Relaxed structures: P-3m1 BaMg2P2(0001) on F-43m GaP(111)A

3 cells of BaMg2P2(0001) on 4 of GaP(111)A, with [01-10] along [10-1]; the film is strained by +2.0% and +2.0% in the plane and −1.0% along its normal. The learned potential PET-MAD placed the film on the substrate, for up to three pairs of terminations. DFT then relaxed up to 6 Å on each side of the interface, with the rest of the substrate held and the rest of the film rigid, and the same atoms of each slab alone.

The interface (9 Ba, 32 Ga, 18 Mg and 50 P atoms), relaxed in r2SCAN+rVV10:
109
Lattice="7.6854 0 0 3.8427 6.6558 0 0 0 60.48" pbc="T T F"
Ga 1.923 3.33 7.336
P 5.766 1.111 8.311
P 1.926 1.244 8.501
P 3.729 4.374 8.501
P 7.8 4.372 8.5
Ga 5.764 5.55 8.838
Ga 3.981 2.145 9.366
Ga 7.555 2.142 9.363
Ga 9.608 5.703 9.365
P 5.77 5.548 11.403
P 3.853 2.216 11.691
P 7.681 2.215 11.69
P 9.611 5.558 11.69
Ga 1.923 3.331 12.401
Ga 5.767 3.366 12.385
Ga 3.88 6.639 12.387
Ga 7.657 6.64 12.387
P 0 0 14.754
P 3.843 0 14.754
P 1.921 3.328 14.754
P 5.764 3.328 14.754
Ga 1.921 1.109 15.538
Ga 5.764 1.109 15.538
Ga 3.843 4.437 15.538
Ga 7.685 4.437 15.538
P 1.921 1.109 17.891
P 5.764 1.109 17.891
P 3.843 4.437 17.891
P 7.685 4.437 17.891
Ga 3.843 2.219 18.676
Ga 7.685 2.219 18.676
Ga 5.764 5.546 18.676
Ga 9.607 5.546 18.676
P 3.843 2.219 21.029
P 7.685 2.219 21.029
P 5.764 5.546 21.029
P 9.607 5.546 21.029
Ga 0 0 21.813
Ga 3.843 0 21.813
Ga 1.921 3.328 21.813
Ga 5.764 3.328 21.813
P 0 0 24.167
P 3.843 0 24.167
P 1.921 3.328 24.167
P 5.764 3.328 24.167
Ga 1.921 1.109 24.951
Ga 5.764 1.109 24.951
Ga 3.843 4.437 24.951
Ga 7.685 4.437 24.951
P 1.945 1.024 27.302
P 5.824 1.174 27.302
P 7.685 4.437 27.309
P 3.755 4.459 27.302
Ga 3.841 2.219 27.971
Ga 7.798 2.232 28.121
Ga 5.718 5.441 28.12
Ga 9.537 5.639 28.121
P 3.84 2.219 30.374
P 7.984 2.129 30.47
P 5.534 5.33 30.47
P 9.53 5.852 30.47
Ga 5.964 3.064 31.068
Ga 9.731 3.636 31.068
Ga 7.353 6.613 31.068
Mg 7.682 0 31.962
Mg 7.682 4.438 32.933
Mg 3.84 2.219 33.007
P 2.696 0.015 33.49
P 6.321 2.331 33.49
P 2.502 4.312 33.49
Ba 5.2 0 35.531
Ba 8.921 2.152 35.531
Ba 5.082 4.508 35.531
P 7.683 0.002 37.611
P 3.84 2.22 37.611
P 7.683 4.439 37.611
Mg 2.558 0 38.363
Mg 6.401 2.219 38.363
Mg 10.243 4.438 38.363
Mg 7.679 0 40.214
Mg 3.837 2.219 40.214
Mg 7.679 4.438 40.214
P 2.557 0 40.966
P 6.4 2.219 40.966
P 10.242 4.438 40.966
Ba 5.119 0.001 43.041
Ba 8.962 2.22 43.041
Ba 5.119 4.438 43.041
P 7.683 0.002 45.114
P 3.84 2.22 45.114
P 7.683 4.439 45.114
Mg 2.558 0 45.866
Mg 6.401 2.219 45.866
Mg 10.243 4.438 45.866
Mg 7.679 0 47.717
Mg 3.837 2.219 47.717
Mg 7.679 4.438 47.717
P 2.557 0 48.469
P 6.4 2.219 48.469
P 10.242 4.438 48.469
Ba 5.117 0.001 50.522
Ba 8.96 2.22 50.522
Ba 5.117 4.438 50.522
P 3.833 2.217 52.668
P 7.676 4.436 52.668
P 11.519 6.654 52.668
Mg 6.393 2.218 53.191
Mg 10.236 4.436 53.191
Mg 6.393 6.655 53.191

The strained slab of P-3m1 BaMg2P2(0001) alone (9 Ba, 18 Mg and 18 P atoms), relaxed in r2SCAN+rVV10:
45
Lattice="7.6854 0 0 3.8427 6.6558 0 0 0 33.6" pbc="T T F"
Mg 7.682 0.005 6.65
Mg 3.839 2.223 6.65
Mg 7.682 4.442 6.65
P 2.559 0.001 7.172
P 6.401 2.22 7.172
P 10.244 4.439 7.172
Ba 5.12 0.002 9.317
Ba 8.963 2.22 9.317
Ba 5.12 4.439 9.317
P 7.684 0.004 11.37
P 3.841 2.222 11.37
P 7.684 4.441 11.37
Mg 2.56 0.003 12.122
Mg 6.402 2.221 12.122
Mg 10.245 4.44 12.122
Mg 7.681 0.003 13.973
Mg 3.838 2.221 13.973
Mg 7.681 4.44 13.973
P 2.558 0.003 14.725
P 6.401 2.221 14.725
P 10.244 4.44 14.725
Ba 5.121 0.003 16.8
Ba 8.963 2.222 16.8
Ba 5.121 4.441 16.8
P 7.684 0.004 18.873
P 3.841 2.222 18.873
P 7.684 4.441 18.873
Mg 2.56 0.003 19.625
Mg 6.402 2.221 19.625
Mg 10.245 4.44 19.625
Mg 7.681 0.003 21.475
Mg 3.838 2.221 21.475
Mg 7.681 4.44 21.475
P 2.558 0.003 22.228
P 6.401 2.221 22.228
P 10.244 4.44 22.228
Ba 5.119 0.003 24.281
Ba 8.961 2.222 24.281
Ba 5.119 4.441 24.281
P 7.677 0.001 26.426
P 3.835 2.219 26.426
P 7.677 4.438 26.426
Mg 2.552 0.001 26.95
Mg 6.394 2.22 26.95
Mg 10.237 4.438 26.95

The interface (9 Ba, 32 Ga, 18 Mg and 50 P atoms), relaxed in r2SCAN+rVV10:
109
Lattice="7.6854 0 0 3.8427 6.6558 0 0 0 60.48" pbc="T T F"
P 1.968 1.134 7.462
P 5.723 1.132 7.46
P 3.847 4.384 7.458
Ga 7.689 1.789 8.477
Ga 3.846 2.219 8.456
Ga 5.399 5.758 8.472
Ga 9.983 5.757 8.475
P 3.846 2.219 10.815
P 7.688 2.243 10.797
P 5.787 5.536 10.795
P 9.59 5.536 10.795
Ga 0.003 0.001 11.587
Ga 3.846 0.019 11.582
Ga 1.941 3.321 11.583
Ga 5.75 3.321 11.583
P 0 0 13.944
P 3.843 0 13.944
P 1.921 3.328 13.944
P 5.764 3.328 13.944
Ga 1.921 1.109 14.728
Ga 5.764 1.109 14.728
Ga 3.843 4.437 14.728
Ga 7.685 4.437 14.728
P 1.921 1.109 17.081
P 5.764 1.109 17.081
P 3.843 4.437 17.081
P 7.685 4.437 17.081
Ga 3.843 2.219 17.866
Ga 7.685 2.219 17.866
Ga 5.764 5.546 17.866
Ga 9.607 5.546 17.866
P 3.843 2.219 20.219
P 7.685 2.219 20.219
P 5.764 5.546 20.219
P 9.607 5.546 20.219
Ga 0 0 21.003
Ga 3.843 0 21.003
Ga 1.921 3.328 21.003
Ga 5.764 3.328 21.003
P 0 0 23.356
P 3.843 0 23.356
P 1.921 3.328 23.356
P 5.764 3.328 23.356
Ga 1.921 1.109 24.141
Ga 5.764 1.109 24.141
Ga 3.843 4.437 24.141
Ga 7.685 4.437 24.141
P 1.917 1.119 26.535
P 5.726 1.18 26.498
P 7.665 4.426 26.495
P 3.846 4.487 26.473
Ga 9.586 5.591 27.146
Ga 7.675 2.212 27.325
Ga 3.801 2.301 27.308
Ga 5.77 5.548 27.329
P 9.482 5.711 29.427
P 3.738 2.429 29.706
P 5.844 5.595 29.695
P 7.63 2.155 29.752
Ga 9.399 3.605 30.376
Ga 3.768 6.412 30.403
Ga 3.929 0.221 30.594
Ga 5.757 3.368 30.559
Mg 3.475 2.474 32.522
Mg 7.803 1.546 32.568
Mg 6.869 5.485 32.584
P 9.33 4.407 32.68
P 3.378 5.741 32.718
P 5.915 3.138 33.033
P 2.203 0.826 33.891
Ba 4.973 0.68 35.232
Ba 4.792 5.173 35.469
Ba 8.67 3.034 35.6
P 7.384 0.778 37.511
P 3.541 2.997 37.511
P 7.384 5.216 37.511
Mg 2.259 0.777 38.263
Mg 6.102 2.996 38.263
Mg 9.944 5.215 38.263
Mg 7.381 0.777 40.113
Mg 3.538 2.996 40.113
Mg 7.381 5.215 40.113
P 2.258 0.777 40.866
P 6.101 2.996 40.866
P 9.943 5.215 40.866
Ba 4.82 0.778 42.941
Ba 8.663 2.997 42.941
Ba 4.82 5.215 42.941
P 7.384 0.778 45.013
P 3.541 2.997 45.013
P 7.384 5.216 45.013
Mg 2.259 0.777 45.765
Mg 6.102 2.996 45.765
Mg 9.944 5.215 45.765
Mg 7.381 0.777 47.616
Mg 3.538 2.996 47.616
Mg 7.381 5.215 47.616
P 2.258 0.777 48.368
P 6.101 2.996 48.368
P 9.943 5.215 48.368
Ba 4.818 0.778 50.421
Ba 8.661 2.997 50.421
Ba 4.818 5.215 50.421
P 7.377 0.775 52.567
P 3.534 2.994 52.567
P 7.377 5.212 52.567
Mg 2.251 0.776 53.09
Mg 6.094 2.994 53.09
Mg 9.937 5.213 53.09
